Relaxed crystal structures

Ba2Ag4HgAl5 (Amm2), relaxed in r2SCAN:
{"group": "Amm2", "cell": {"a": 5.523, "b": 11.183, "c": 8.725}, "sites": [["Ba", "2a", 0, 0, 0], ["Ba", "2b", 0.5, 0, 0.341], ["Ag", "4d", 0, 0.2025, 0.3832], ["Ag", "4e", 0.5, 0.1931, 0.9333], ["Hg", "2a", 0, 0, 0.5886], ["Al", "2b", 0.5, 0, 0.7515], ["Al", "8f", 0.2528, 0.2066, 0.6582]]}

BaAg3Al2 (P6/mmm), relaxed in r2SCAN:
{"group": "P6/mmm", "cell": {"a": 6.025, "c": 4.172}, "sites": [["Ba", "1a", 0, 0, 0], ["Al", "2c", "1/3", "2/3", 0], ["Ag", "3g", 0.5, 0, 0.5]]}

BaAg3Ge2 (P6/mmm), relaxed in r2SCAN:
{"group": "P6/mmm", "cell": {"a": 6.118, "c": 4.173}, "sites": [["Ba", "1a", 0, 0, 0], ["Ge", "2c", "1/3", "2/3", 0], ["Ag", "3g", 0.5, 0, 0.5]]}

BaAgSi (Immm), relaxed in r2SCAN:
{"group": "Immm", "cell": {"a": 4.539, "b": 7.699, "c": 9.644}, "sites": [["Ba", "4j", 0.5, 0, 0.2641], ["Si", "4g", 0, 0.1507, 0], ["Ag", "4h", 0, 0.1943, 0.5]]}

BaAgSi (P63/mmc), relaxed in r2SCAN:
{"group": "P6_3/mmc", "cell": {"a": 4.431, "c": 9.89}, "sites": [["Ba", "2a", 0, 0, 0], ["Ag", "2c", "1/3", "2/3", 0.25], ["Si", "2d", "1/3", "2/3", 0.75]]}

BaPt2Ag3 (P6/mmm), relaxed in r2SCAN:
{"group": "P6/mmm", "cell": {"a": 5.711, "c": 4.472}, "sites": [["Ba", "1a", 0, 0, 0], ["Pt", "2c", "1/3", "2/3", 0], ["Ag", "3g", 0.5, 0, 0.5]]}

BaPd2Ag3 (P6/mmm), relaxed in r2SCAN:
{"group": "P6/mmm", "cell": {"a": 5.671, "c": 4.526}, "sites": [["Ba", "1a", 0, 0, 0], ["Pd", "2c", "1/3", "2/3", 0], ["Ag", "3g", 0.5, 0, 0.5]]}

BaMgPt2Ag2 (Cmmm), relaxed in r2SCAN:
{"group": "Cmmm", "cell": {"a": 5.946, "b": 9.829, "c": 4.383}, "sites": [["Ba", "2a", 0, 0, 0], ["Pt", "4i", 0, 0.3458, 0], ["Mg", "2c", 0.5, 0, 0.5], ["Ag", "4f", 0.25, 0.25, 0.5]]}

BaPd2Ag2In (Cmmm), relaxed in r2SCAN:
{"group": "Cmmm", "cell": {"a": 6.044, "b": 9.917, "c": 4.433}, "sites": [["Ba", "2a", 0, 0, 0], ["Pd", "4i", 0, 0.3409, 0], ["In", "2c", 0.5, 0, 0.5], ["Ag", "4f", 0.25, 0.25, 0.5]]}

Ba2Pd4Ag3In3 (Cmmm), relaxed in r2SCAN:
{"group": "Cmmm", "cell": {"a": 6.042, "b": 10.251, "c": 8.75}, "sites": [["Ba", "4k", 0, 0, 0.2439], ["Pd", "8n", 0, 0.3325, 0.2502], ["In", "2b", 0.5, 0, 0], ["Ag", "4e", 0.25, 0.25, 0], ["Ag", "2c", 0.5, 0, 0.5], ["In", "4f", 0.25, 0.25, 0.5]]}

Ba2Pd4Ag3In3 (Pmm2), relaxed in r2SCAN:
{"group": "Pmm2", "cell": {"a": 4.411, "b": 10.279, "c": 5.988}, "sites": [["Ba", "1a", 0, 0, 0], ["Ba", "1b", 0, 0.5, 0.5441], ["In", "1c", 0.5, 0, 0.5182], ["Ag", "1d", 0.5, 0.5, 0.0183], ["In", "2h", 0.5, 0.2557, 0.2631], ["Ag", "2h", 0.5, 0.2532, 0.7667], ["Pd", "2g", 0, 0.1628, 0.494], ["Pd", "2g", 0, 0.3303, 0.0395]]}
